Relaxed structures: P63/mmc TaS2(0001) on Pm-3m FeNi3(111)

7 cells of TaS2(0001) on 3 of FeNi3(111), with [5-4-10] along [1-21]; the film is strained by −2.3% and −2.3% in the plane and +2.1% along its normal. The learned potential PET-MAD placed the film on the substrate, for up to three pairs of terminations. DFT then relaxed up to 6 Å on each side of the interface, with the rest of the substrate held and the rest of the film rigid, and the same atoms of each slab alone.

The interface (18 Fe, 54 Ni, 28 S and 14 Ta atoms), relaxed in r2SCAN+rVV10:
114
Lattice="0 8.5845 0 -7.4344 -4.2923 0 0 0 34.56" pbc="T T F"
Fe -4.956 -2.861 6.568
Ni -6.195 -0.715 6.568
Ni -3.717 -0.715 6.568
Ni -1.239 -0.715 6.568
Ni -4.956 1.431 6.568
Fe -2.478 1.431 6.568
Ni 0 1.431 6.568
Ni -6.195 3.577 6.568
Ni -3.717 3.577 6.568
Ni -1.239 3.577 6.568
Ni -2.478 5.723 6.568
Fe 0 5.723 6.568
Ni -6.195 -3.577 8.592
Ni -4.956 -1.431 8.592
Fe -2.478 -1.431 8.592
Ni -6.195 0.715 8.592
Ni -3.717 0.715 8.592
Ni -1.239 0.715 8.592
Fe -4.956 2.861 8.592
Ni -2.478 2.861 8.592
Fe 0 2.862 8.592
Ni -3.717 5.008 8.592
Ni -1.239 5.008 8.592
Ni 0 7.154 8.592
Ni -6.195 -2.146 10.615
Ni -3.717 -2.146 10.615
Fe -4.956 0 10.615
Ni -2.478 0 10.615
Fe 0 0 10.615
Ni -6.195 2.146 10.615
Ni -3.717 2.146 10.615
Ni -1.239 2.146 10.615
Ni -4.956 4.292 10.615
Fe -2.478 4.292 10.615
Ni 0 4.292 10.615
Ni -1.239 6.438 10.615
Fe -4.967 -2.863 12.635
Ni -6.204 -0.71 12.63
Ni -3.73 -0.722 12.628
Ni -1.245 -0.717 12.634
Ni -4.958 1.433 12.62
Fe -2.477 1.426 12.625
Ni -0.005 1.43 12.642
Ni -6.2 3.583 12.636
Ni -3.717 3.574 12.625
Ni -1.239 3.58 12.63
Ni -2.486 5.721 12.628
Fe -0.004 5.731 12.628
Ni -6.192 0.737 14.638
Ni -3.73 0.706 14.622
Ni -2.465 2.854 14.644
Ni -3.731 4.998 14.643
Ni -1.242 5.02 14.649
Ni -6.211 -3.577 14.678
Ni -4.988 -1.425 14.657
Fe -2.505 -1.44 14.671
Ni -1.248 0.695 14.662
Fe -4.952 2.866 14.661
Fe -0.007 2.869 14.677
Ni -0.013 7.163 14.656
Ni -3.787 -2.179 16.635
Ni -7.409 0.047 16.63
Ni -2.521 0.003 16.627
Ni -3.682 2.116 16.605
Ni -1.219 2.136 16.645
Ni -6.174 2.164 16.629
Fe -2.465 4.274 16.612
Ni -1.269 6.454 16.641
Ni -6.206 -2.15 16.68
Fe -4.967 0.017 16.678
Ni -4.948 4.253 16.661
Fe -0.022 8.553 16.8
S -3.473 0.931 18.643
S -4.496 -2.176 18.724
S -6.714 0.26 18.724
S -0.312 1.552 18.675
S -5.645 3.348 18.652
S -2.429 3.991 18.845
S -1.376 7.002 18.757
Ta -6.3 -1.567 20.306
Ta -3.146 -0.906 20.33
Ta -5.259 1.501 20.291
Ta -2.081 2.112 20.345
Ta -7.388 3.987 20.288
Ta -4.242 4.565 20.349
Ta -0.984 5.201 20.394
S -4.535 -2.162 21.884
S -6.638 0.275 21.888
S -3.505 0.916 21.884
S -0.288 1.519 21.872
S -5.643 3.325 21.865
S -2.44 3.963 21.909
S -1.367 7.065 21.888
S -5.925 -3.409 24.838
S -4.863 -0.343 24.838
S -1.677 0.27 24.838
S -6.987 2.11 24.838
S -3.801 2.723 24.838
S -0.615 3.336 24.838
S -2.739 5.789 24.838
Ta -6.276 -1.57 26.409
Ta -3.089 -0.957 26.409
Ta -5.213 1.496 26.409
Ta -2.027 2.109 26.409
Ta -7.338 3.949 26.409
Ta -4.151 4.562 26.409
Ta -0.965 5.175 26.409
S -5.921 -3.408 27.992
S -4.859 -0.342 27.992
S -1.673 0.271 27.992
S -6.983 2.111 27.992
S -3.797 2.724 27.992
S -0.61 3.337 27.992
S -2.735 5.79 27.992

The strained slab of P63/mmc TaS2(0001) alone (28 S and 14 Ta atoms), relaxed in r2SCAN+rVV10:
42
Lattice="0 8.5845 0 -7.4344 -4.2923 0 0 0 22.4" pbc="T T F"
S -4.548 -2.197 6.564
S -6.672 0.255 6.563
S -3.487 0.869 6.563
S -0.301 1.482 6.563
S -5.612 3.322 6.562
S -2.425 3.936 6.563
S -1.363 7 6.563
Ta -6.321 -1.564 8.147
Ta -3.135 -0.95 8.147
Ta -5.258 1.502 8.146
Ta -2.072 2.115 8.147
Ta -7.384 3.954 8.147
Ta -4.197 4.566 8.147
Ta -1.009 5.179 8.146
S -4.547 -2.192 9.72
S -6.671 0.261 9.721
S -3.486 0.874 9.721
S -0.3 1.487 9.721
S -5.61 3.327 9.721
S -2.424 3.94 9.721
S -1.361 7.005 9.721
S -5.964 -3.412 12.693
S -4.902 -0.346 12.693
S -1.716 0.267 12.693
S -7.026 2.107 12.693
S -3.84 2.72 12.693
S -0.654 3.333 12.693
S -2.778 5.786 12.693
Ta -6.314 -1.573 14.264
Ta -3.128 -0.96 14.264
Ta -5.252 1.493 14.264
Ta -2.066 2.106 14.264
Ta -7.377 3.946 14.264
Ta -4.19 4.559 14.264
Ta -1.004 5.172 14.264
S -5.96 -3.411 15.847
S -4.897 -0.345 15.847
S -1.711 0.269 15.847
S -7.022 2.108 15.847
S -3.836 2.721 15.847
S -0.649 3.334 15.847
S -2.773 5.787 15.847
